Relaxed surfaces of Hf7Rh2B11 (P-3m1)

Miller indices refer to the conventional cell with roughly a = 3.1 Å, c = 52.3 Å. A slab's termination, or an adsorbate's site, needn't be the most stable one. Unless it was free, the lattice is the bulk crystal's, which may come from another functional.

A (0001) slab (22 B, 14 Hf and 4 Rh atoms), relaxed in r2SCAN:
40
Lattice="3.1376 0 0 -1.5688 2.7172 0 0 0 65.3084" pbc="T T F"
Rh 0 1.811 7.521
Hf 0 0 9.359
Rh 1.569 0.906 11.401
Hf 0 0 13.508
B 0 1.811 15.229
B 1.569 0.906 15.26
Hf 0 0 16.997
B 1.569 0.906 18.739
B 0 1.811 18.73
Hf 0 0 20.476
B 1.569 0.906 22.215
B 0 1.811 22.212
Hf 0 0 23.953
B 1.569 0.906 25.694
B 0 1.811 25.693
Hf 0 0 27.435
B 1.569 0.906 29.173
B 0 1.811 29.174
Hf 0 0 30.913
B 1.569 0.906 32.654
B 0 1.811 32.655
Hf 0 0 34.395
B 1.569 0.906 36.135
B 0 1.811 36.135
Hf 0 0 37.874
B 1.569 0.906 39.615
B 0 1.811 39.614
Hf 0 0 41.355
B 1.569 0.906 43.097
B 0 1.811 43.093
Hf 0 0 44.832
B 1.569 0.906 46.579
B 0 1.811 46.57
Hf 0 0 48.311
B 0 1.811 50.048
B 1.569 0.906 50.08
Hf 0 0 51.8
Rh 0 1.811 53.908
Hf 0 0 55.949
Rh 1.569 0.906 57.788

A (0001) slab with B11Hf5 beyond the crystal's formula (44 B, 26 Hf and 6 Rh atoms), relaxed in r2SCAN:
76
Lattice="3.1376 0 0 -1.5688 2.7172 0 0 0 110.0698" pbc="T T F"
Rh 1.569 0.906 7.641
Hf 0 0 9.593
B 0 1.811 11.328
B 1.569 0.906 11.362
Hf 0 0 13.099
B 1.569 0.906 14.841
B 0 1.811 14.833
Hf 0 0 16.577
B 1.569 0.906 18.316
B 0 1.811 18.313
Hf 0 0 20.056
B 1.569 0.906 21.796
B 0 1.811 21.795
Hf 0 0 23.536
B 1.569 0.906 25.274
B 0 1.811 25.274
Hf 0 0 27.013
B 1.569 0.906 28.754
B 0 1.811 28.755
Hf 0 0 30.496
B 1.569 0.906 32.234
B 0 1.811 32.234
Hf 0 0 33.972
B 1.569 0.906 35.715
B 0 1.811 35.714
Hf 0 0 37.456
B 1.569 0.906 39.196
B 0 1.811 39.193
Hf 0 0 40.931
B 1.569 0.906 42.679
B 0 1.811 42.671
Hf 0 0 44.414
B 0 1.811 46.149
B 1.569 0.906 46.178
Hf 0 0 47.894
Rh 0 1.811 50.013
Hf 0 0 52.038
Rh 1.569 0.906 53.911
Rh 0 1.811 56.159
Hf 0 0 58.032
Rh 1.569 0.906 60.057
Hf 0 0 62.176
B 1.569 0.906 63.921
B 0 1.811 63.891
Hf 0 0 65.656
B 1.569 0.906 67.399
B 0 1.811 67.39
Hf 0 0 69.139
B 1.569 0.906 70.877
B 0 1.811 70.874
Hf 0 0 72.614
B 1.569 0.906 74.356
B 0 1.811 74.355
Hf 0 0 76.097
B 1.569 0.906 77.836
B 0 1.811 77.836
Hf 0 0 79.574
B 1.569 0.906 81.315
B 0 1.811 81.316
Hf 0 0 83.057
B 1.569 0.906 84.796
B 0 1.811 84.796
Hf 0 0 86.534
B 1.569 0.906 88.275
B 0 1.811 88.274
Hf 0 0 90.014
B 1.569 0.906 91.757
B 0 1.811 91.754
Hf 0 0 93.493
B 1.569 0.906 95.237
B 0 1.811 95.229
Hf 0 0 96.971
B 1.569 0.906 98.742
B 0 1.811 98.708
Hf 0 0 100.477
Rh 0 1.811 102.429

A (0001) slab with B22Hf12 beyond the crystal's formula (44 B, 26 Hf and 4 Rh atoms), relaxed in r2SCAN:
74
Lattice="3.1376 0 0 -1.5688 2.7172 0 0 0 105.8312" pbc="T T F"
Hf 0 0 7.553
B 1.569 0.906 9.23
B 0 1.811 9.229
Hf 0 0 10.977
B 1.569 0.906 12.717
B 0 1.811 12.717
Hf 0 0 14.461
B 1.569 0.906 16.196
B 0 1.811 16.196
Hf 0 0 17.934
B 1.569 0.906 19.675
B 0 1.811 19.675
Hf 0 0 21.417
B 1.569 0.906 23.155
B 0 1.811 23.156
Hf 0 0 24.894
B 1.569 0.906 26.636
B 0 1.811 26.636
Hf 0 0 28.378
B 1.569 0.906 30.117
B 0 1.811 30.117
Hf 0 0 31.855
B 1.569 0.906 33.598
B 0 1.811 33.596
Hf 0 0 35.338
B 1.569 0.906 37.079
B 0 1.811 37.075
Hf 0 0 38.813
B 1.569 0.906 40.561
B 0 1.811 40.552
Hf 0 0 42.296
B 0 1.811 44.031
B 1.569 0.906 44.06
Hf 0 0 45.775
Rh 0 1.811 47.894
Hf 0 0 49.919
Rh 1.569 0.906 51.792
Rh 0 1.811 54.039
Hf 0 0 55.912
Rh 1.569 0.906 57.937
Hf 0 0 60.056
B 1.569 0.906 61.801
B 0 1.811 61.771
Hf 0 0 63.536
B 1.569 0.906 65.279
B 0 1.811 65.27
Hf 0 0 67.018
B 1.569 0.906 68.756
B 0 1.811 68.753
Hf 0 0 70.493
B 1.569 0.906 72.235
B 0 1.811 72.234
Hf 0 0 73.976
B 1.569 0.906 75.715
B 0 1.811 75.714
Hf 0 0 77.454
B 1.569 0.906 79.195
B 0 1.811 79.195
Hf 0 0 80.937
B 1.569 0.906 82.675
B 0 1.811 82.676
Hf 0 0 84.414
B 1.569 0.906 86.156
B 0 1.811 86.156
Hf 0 0 87.897
B 1.569 0.906 89.636
B 0 1.811 89.635
Hf 0 0 91.371
B 1.569 0.906 93.115
B 0 1.811 93.114
Hf 0 0 94.855
B 1.569 0.906 96.602
B 0 1.811 96.601
Hf 0 0 98.279
